Relaxed surfaces of NiAuIn (Imma)

Miller indices refer to the conventional cell with roughly a = 5.6 Å, b = 6.7 Å, c = 6.1 Å. A slab's termination, or an adsorbate's site, needn't be the most stable one. Unless it was free, the lattice is the bulk crystal's, which may come from another functional.

A (011) slab (8 Au, 8 In and 8 Ni atoms), relaxed in RPBE:
24
Lattice="5.6332 0 0 0 9.1663 0 0 0 23.4618" pbc="T T F"
In 2.817 8.9 7.016
Au 0 9.143 7.121
Ni 1.426 0.157 9.312
Ni 4.207 0.157 9.312
In 2.817 2.504 9.333
In 0 6.964 9.306
Au 0 2.496 9.378
Au 2.817 6.987 9.478
Ni 1.403 4.723 9.697
Ni 4.23 4.723 9.697
In 0 0.443 11.579
Au 2.817 0.381 11.563
In 2.817 5.042 11.882
Au 0 5.105 11.899
Ni 1.414 0.763 13.765
Ni 4.22 0.763 13.765
Au 0 7.665 13.983
In 0 2.982 14.129
Au 2.817 2.99 14.083
Ni 1.39 5.329 14.15
Ni 4.243 5.329 14.15
In 2.817 7.688 14.156
Au 2.817 5.508 16.34
In 0 5.752 16.446

A (011) slab with H added as an adsorbate (16 Au, 1 H, 16 In and 16 Ni atoms), relaxed in RPBE with the first 28 atoms held:
49
Lattice="5.6332 9.1663 0 -5.6332 9.1663 0 0 0 23.4618" pbc="T T F"
In -2.817 8.9 5.766
In 2.817 8.9 5.766
Au 0 9.143 5.871
Au 0 18.31 5.871
Au 0 2.496 8.128
In 0 6.964 8.056
Ni -4.207 9.323 8.062
Ni -1.426 9.323 8.062
Ni 1.426 9.323 8.062
Ni 4.207 9.323 8.062
In -2.817 11.67 8.083
Au 0 11.662 8.128
In 2.817 11.67 8.083
In 0 16.13 8.056
Au -2.817 6.987 8.228
Au 2.817 6.987 8.228
Ni -1.403 4.723 8.447
Ni 1.403 4.723 8.447
Ni -1.403 13.889 8.447
Ni 1.403 13.889 8.447
In 0 0.443 10.329
Au -2.817 9.547 10.313
Au 2.817 9.547 10.313
In 0 9.61 10.329
In -2.817 5.042 10.632
In 2.817 5.042 10.632
Au 0 5.105 10.649
Au 0 14.271 10.649
Ni -4.23 9.85 12.522
Ni 4.23 9.85 12.522
Ni -1.359 9.833 12.56
Ni 1.359 9.833 12.56
Au -2.81 12.062 12.744
Au 2.81 12.062 12.744
In 0 12.13 12.781
Au 0 16.761 12.751
In 0 2.903 12.884
Ni -1.408 5.221 12.911
Ni 1.408 5.221 12.911
Au 0 7.483 12.872
In -2.821 7.622 12.941
In 2.821 7.622 12.941
Ni -1.406 14.435 12.905
Ni 1.406 14.435 12.905
H 0 9.405 13.444
Au -2.822 5.413 15.109
Au 2.822 5.413 15.109
In 0 5.558 15.233
In 0 14.825 15.204

A (011) slab with H added as an adsorbate (16 Au, 1 H, 16 In and 16 Ni atoms), relaxed in RPBE with the first 28 atoms held:
49
Lattice="5.6332 9.1663 0 -5.6332 9.1663 0 0 0 23.4618" pbc="T T F"
In -2.817 8.9 5.766
In 2.817 8.9 5.766
Au 0 9.143 5.871
Au 0 18.31 5.871
Au 0 2.496 8.128
In 0 6.964 8.056
Ni -4.207 9.323 8.062
Ni -1.426 9.323 8.062
Ni 1.426 9.323 8.062
Ni 4.207 9.323 8.062
In -2.817 11.67 8.083
Au 0 11.662 8.128
In 2.817 11.67 8.083
In 0 16.13 8.056
Au -2.817 6.987 8.228
Au 2.817 6.987 8.228
Ni -1.403 4.723 8.447
Ni 1.403 4.723 8.447
Ni -1.403 13.889 8.447
Ni 1.403 13.889 8.447
In 0 0.443 10.329
Au -2.817 9.547 10.313
Au 2.817 9.547 10.313
In 0 9.61 10.329
In -2.817 5.042 10.632
In 2.817 5.042 10.632
Au 0 5.105 10.649
Au 0 14.271 10.649
Ni 1.399 9.952 12.514
Ni 4.235 9.952 12.514
Ni -4.208 9.946 12.577
Ni -1.424 9.946 12.576
Au 0 7.685 12.721
Au 0 16.851 12.721
In -2.816 7.66 12.837
Au 2.817 12.165 12.847
In -0.009 3.005 12.898
Ni -1.386 5.338 12.902
Ni 1.386 5.364 12.899
In 2.817 7.717 12.868
In 0.009 12.171 12.897
Ni -1.386 14.531 12.898
Ni 1.386 14.504 12.902
Au -2.816 12.27 12.97
H -2.816 10.397 13.432
Au -2.816 5.553 15.089
Au 2.817 5.586 15.088
In -0.003 5.806 15.201
In 0.003 14.971 15.201

A (011) slab with H added as an adsorbate (16 Au, 1 H, 16 In and 16 Ni atoms), relaxed in RPBE with the first 28 atoms held:
49
Lattice="5.6332 9.1663 0 -5.6332 9.1663 0 0 0 23.4618" pbc="T T F"
In -2.817 8.9 5.766
In 2.817 8.9 5.766
Au 0 9.143 5.871
Au 0 18.31 5.871
Au 0 2.496 8.128
In 0 6.964 8.056
Ni -4.207 9.323 8.062
Ni -1.426 9.323 8.062
Ni 1.426 9.323 8.062
Ni 4.207 9.323 8.062
In -2.817 11.67 8.083
Au 0 11.662 8.128
In 2.817 11.67 8.083
In 0 16.13 8.056
Au -2.817 6.987 8.228
Au 2.817 6.987 8.228
Ni -1.403 4.723 8.447
Ni 1.403 4.723 8.447
Ni -1.403 13.889 8.447
Ni 1.403 13.889 8.447
In 0 0.443 10.329
Au -2.817 9.547 10.313
Au 2.817 9.547 10.313
In 0 9.61 10.329
In -2.817 5.042 10.632
In 2.817 5.042 10.632
Au 0 5.105 10.649
Au 0 14.271 10.649
Ni -4.22 9.925 12.518
Ni -1.412 9.925 12.518
Ni 1.414 9.916 12.519
Ni 4.22 9.917 12.518
Au 0.003 7.647 12.72
Au -0.002 16.814 12.724
Au 2.817 12.141 12.836
In 0.004 2.982 12.877
Ni -1.392 5.32 12.896
Ni 1.441 5.33 12.909
In -2.816 7.685 12.911
In -0.004 12.148 12.876
Au -2.816 12.155 12.897
Ni -1.44 14.496 12.909
Ni 1.392 14.486 12.897
In 2.817 7.683 12.966
Au -2.815 5.481 15.088
Au 2.817 5.571 15.215
In 0.005 5.72 15.18
In -0.004 14.882 15.182
H 2.82 5.692 16.839

A (011) slab with CO added as an adsorbate (16 Au, 1 C, 16 In, 16 Ni and 1 O atoms), relaxed in RPBE with the first 28 atoms held:
50
Lattice="5.6332 9.1663 0 -5.6332 9.1663 0 0 0 23.4618" pbc="T T F"
In -2.817 8.9 5.766
In 2.817 8.9 5.766
Au 0 9.143 5.871
Au 0 18.31 5.871
Au 0 2.496 8.128
In 0 6.964 8.056
Ni -4.207 9.323 8.062
Ni -1.426 9.323 8.062
Ni 1.426 9.323 8.062
Ni 4.207 9.323 8.062
In -2.817 11.67 8.083
Au 0 11.662 8.128
In 2.817 11.67 8.083
In 0 16.13 8.056
Au -2.817 6.987 8.228
Au 2.817 6.987 8.228
Ni -1.403 4.723 8.447
Ni 1.403 4.723 8.447
Ni -1.403 13.889 8.447
Ni 1.403 13.889 8.447
In 0 0.443 10.329
Au -2.817 9.547 10.313
Au 2.817 9.547 10.313
In 0 9.61 10.329
In -2.817 5.042 10.632
In 2.817 5.042 10.632
Au 0 5.105 10.649
Au 0 14.271 10.649
Ni -4.223 9.861 12.53
Ni 4.224 9.861 12.53
Au 0 7.405 12.615
Ni 1.298 9.829 12.649
Ni -1.296 9.829 12.652
In 0 12.218 12.683
Au 0 16.78 12.737
Au -2.797 12.052 12.786
Au 2.797 12.052 12.786
In 0 2.904 12.884
Ni -1.433 5.201 12.909
Ni 1.434 5.201 12.909
In -2.817 7.638 12.938
In 2.818 7.637 12.937
Ni -1.422 14.469 12.905
Ni 1.422 14.469 12.905
C 0.004 9.649 14.031
Au -2.82 5.428 15.116
Au 2.821 5.429 15.116
In 0 5.566 15.214
O -0.001 9.575 15.219
In 0 14.836 15.201

A (011) slab with CO added as an adsorbate (16 Au, 1 C, 16 In, 16 Ni and 1 O atoms), relaxed in RPBE with the first 28 atoms held:
50
Lattice="5.6332 9.1663 0 -5.6332 9.1663 0 0 0 23.4618" pbc="T T F"
In -2.817 8.9 5.766
In 2.817 8.9 5.766
Au 0 9.143 5.871
Au 0 18.31 5.871
Au 0 2.496 8.128
In 0 6.964 8.056
Ni -4.207 9.323 8.062
Ni -1.426 9.323 8.062
Ni 1.426 9.323 8.062
Ni 4.207 9.323 8.062
In -2.817 11.67 8.083
Au 0 11.662 8.128
In 2.817 11.67 8.083
In 0 16.13 8.056
Au -2.817 6.987 8.228
Au 2.817 6.987 8.228
Ni -1.403 4.723 8.447
Ni 1.403 4.723 8.447
Ni -1.403 13.889 8.447
Ni 1.403 13.889 8.447
In 0 0.443 10.329
Au -2.817 9.547 10.313
Au 2.817 9.547 10.313
In 0 9.61 10.329
In -2.817 5.042 10.632
In 2.817 5.042 10.632
Au 0 5.105 10.649
Au 0 14.271 10.649
Ni -1.358 9.917 12.51
Ni 1.435 9.91 12.526
Ni 4.201 9.906 12.509
Au -0.016 16.758 12.629
In 0.007 2.988 12.721
Au 0.025 7.65 12.74
Ni -4.162 9.876 12.729
In -2.78 7.622 12.782
Au 2.833 12.139 12.838
Au -2.776 12.158 12.752
Ni -1.378 5.314 12.898
Ni 1.407 5.312 12.901
In 2.822 7.664 12.913
In 0.029 12.126 12.901
Ni -1.385 14.469 12.901
Ni 1.399 14.468 12.9
C -4.252 9.863 14.496
Au -2.804 5.494 15.084
Au 2.829 5.498 15.096
In 0.009 5.711 15.196
In 0.016 14.873 15.199
O -4.317 9.868 15.658

A (011) slab (8 Au, 8 In and 8 Ni atoms), relaxed in r2SCAN with the first 12 atoms held:
24
Lattice="5.2541 0 0 -2.3416 4.7034 0 0 0 29.8902" pbc="T T F"
Ni 0.531 1.298 11.613
Au 3.158 1.298 11.613
In -0.64 3.649 11.613
Ni 1.988 3.649 11.613
In 4.86 0.244 13.834
Au 1.063 2.596 13.834
Ni 0.138 1.542 16.056
In 2.765 1.542 16.056
Au -1.033 3.893 16.056
Ni 1.594 3.893 16.056
Au 4.467 0.488 18.277
In 0.669 2.839 18.277
In 3.61 1.018 6.993
Ni 0.991 1.074 7.246
Ni 2.393 3.338 7.246
Au -0.252 3.409 7.244
Au 5.222 0.02 9.386
In 1.479 2.338 9.412
Au 2.394 1.771 20.448
Ni -0.24 1.763 20.487
In -1.408 4.126 20.483
Ni 1.227 4.132 20.487
Au 0.411 2.999 22.642
In 4 0.776 22.739

A (011) slab (16 Au, 16 In and 16 Ni atoms), relaxed in r2SCAN:
48
Lattice="5.5322 0 0 0 8.934 0 0 0 32.1116" pbc="T T F"
In 0 8.31 7.144
Au 2.766 8.501 7.203
In 0 1.997 9.308
In 2.766 6.36 9.285
Au 2.766 2.018 9.414
Ni 1.395 8.672 9.356
Ni 4.137 8.672 9.356
Au 0 6.417 9.451
Ni 1.354 4.183 9.55
Ni 4.178 4.183 9.55
Au 0 8.907 11.539
In 2.766 8.932 11.59
In 0 4.446 11.702
Au 2.766 4.512 11.69
Ni 1.353 0.236 13.775
Ni 4.179 0.236 13.775
In 0 6.929 13.833
Au 0 2.481 13.873
In 2.766 2.46 13.861
Ni 1.386 4.708 13.902
Ni 4.147 4.708 13.902
Au 2.766 6.948 13.851
Au 2.766 0.393 15.989
In 0 0.45 16.019
In 2.766 4.943 16.093
Au 0 5 16.123
Ni 1.381 0.685 18.21
Ni 4.152 0.685 18.21
Au 2.766 2.912 18.239
In 0 2.933 18.25
Ni 1.413 5.157 18.337
Ni 4.119 5.157 18.337
Au 0 7.379 18.26
In 2.766 7.398 18.279
Au 0 0.881 20.422
In 2.766 0.947 20.41
In 0 5.395 20.521
Au 2.766 5.42 20.573
Ni 1.412 1.21 22.561
Ni 4.12 1.21 22.561
Au 0 3.376 22.698
Au 2.766 7.91 22.661
In 2.766 3.397 22.803
Ni 1.371 5.655 22.756
Ni 4.161 5.655 22.756
In 0 7.967 22.827
Au 0 5.826 24.908
In 2.766 6.017 24.968

A (110) slab (8 Au, 8 In and 8 Ni atoms), relaxed in r2SCAN:
24
Lattice="5.2541 0 0 1.85 4.9176 0 0 0 29.213" pbc="T T F"
In 0.559 0.47 7.078
Au 4.158 2.71 7.244
Ni 1.551 2.943 7.364
Ni 2.943 3.833 9.228
Au 1.997 1.374 9.349
In 5.565 3.947 9.325
Au 0.026 0.031 11.367
In 3.528 2.464 11.416
Ni 4.495 4.902 11.477
Ni 4.069 0.957 13.499
In 1.436 1 13.561
Au 4.959 3.431 13.594
Au 2.963 2.049 15.619
Ni 5.592 2.012 15.714
In 6.479 4.491 15.652
Ni 1.75 3.002 17.736
Au 0.778 0.552 17.846
In 4.372 3.048 17.797
In 2.267 1.664 19.888
Au 5.931 4.098 19.864
Ni 3.297 4.077 19.985
Ni 2.77 0.15 21.849
Au 3.92 2.546 21.969
In 0.18 0.208 22.135

A (101) slab (8 Au, 8 In and 8 Ni atoms), relaxed in r2SCAN with the first 12 atoms held:
24
Lattice="5.2541 0 0 -1.0625 5.1455 0 0 0 28.5542" pbc="T T F"
In 3.552 1.386 11.231
In 0.394 3.959 11.231
Ni 3.021 3.959 11.231
Au 5.008 0.2 13.262
Au 1.85 2.773 13.262
Ni 4.477 2.773 13.262
Ni 0.679 1.587 15.292
In 3.306 1.587 15.292
In 0.148 4.159 15.292
Ni 2.135 0.4 17.323
Au 4.762 0.4 17.323
Au 1.604 2.973 17.323
In 3.841 1.219 7.104
In 0.616 3.71 7.104
Ni 1.227 1.14 7.339
Au 2.245 2.66 9.13
Au 4.136 4.982 9.13
Ni 2.576 0.042 9.183
In 3.058 1.736 19.332
In -0.048 4.373 19.332
Ni 2.559 4.335 19.427
Au 4.793 0.719 21.245
Au 1.299 2.879 21.245
Ni 3.93 3.219 21.19

A (010) slab (20 Au, 20 In and 20 Ni atoms), relaxed in r2SCAN:
60
Lattice="5.5322 0 0 0 11.9617 0 0 0 30.9316" pbc="T T F"
Ni 1.384 10.487 7.441
Ni 4.148 10.487 7.441
In 2.766 0.233 8.696
In 0 8.761 8.671
Au 0 0.127 8.829
In 2.766 5.991 8.841
Au 2.766 8.845 8.785
In 0 2.974 8.867
Au 2.766 3.298 9.136
Au 0 5.668 9.105
Ni 1.425 1.544 10.527
Ni 4.107 1.544 10.527
Ni 1.339 7.433 10.482
Ni 4.193 7.433 10.482
Au 2.766 8.97 12.034
In 0 9.004 12.094
In 2.766 11.909 12.098
Au 0 11.958 12.085
In 0 3.005 12.201
Au 0 6.015 12.233
In 2.766 6.007 12.203
Au 2.766 2.989 12.264
Ni 1.396 10.433 13.76
Ni 4.136 10.433 13.76
Ni 1.373 4.522 13.862
Ni 4.159 4.522 13.862
Au 0 11.943 15.387
In 2.766 11.959 15.411
In 0 2.99 15.466
Au 2.766 2.99 15.466
Au 0 6 15.545
In 2.766 5.983 15.521
In 0 8.971 15.466
Au 2.766 8.971 15.466
Ni 1.373 1.459 17.07
Ni 4.159 1.459 17.07
Ni 1.396 7.51 17.172
Ni 4.136 7.51 17.172
In 0 2.976 18.73
Au 2.766 2.992 18.668
Au 0 11.927 18.699
In 2.766 11.936 18.729
Au 0 5.985 18.846
In 2.766 6.033 18.834
In 0 8.939 18.838
Au 2.766 8.973 18.898
Ni 1.425 4.437 20.404
Ni 4.107 4.437 20.404
Ni 1.339 10.51 20.45
Ni 4.193 10.51 20.45
Au 0 0.313 21.826
Au 2.766 2.682 21.796
In 0 3.006 22.065
Au 0 5.854 22.103
Au 2.766 9.097 22.147
In 2.766 11.952 22.09
In 2.766 5.748 22.236
In 0 9.181 22.261
Ni 1.384 7.456 23.49
Ni 4.148 7.456 23.49
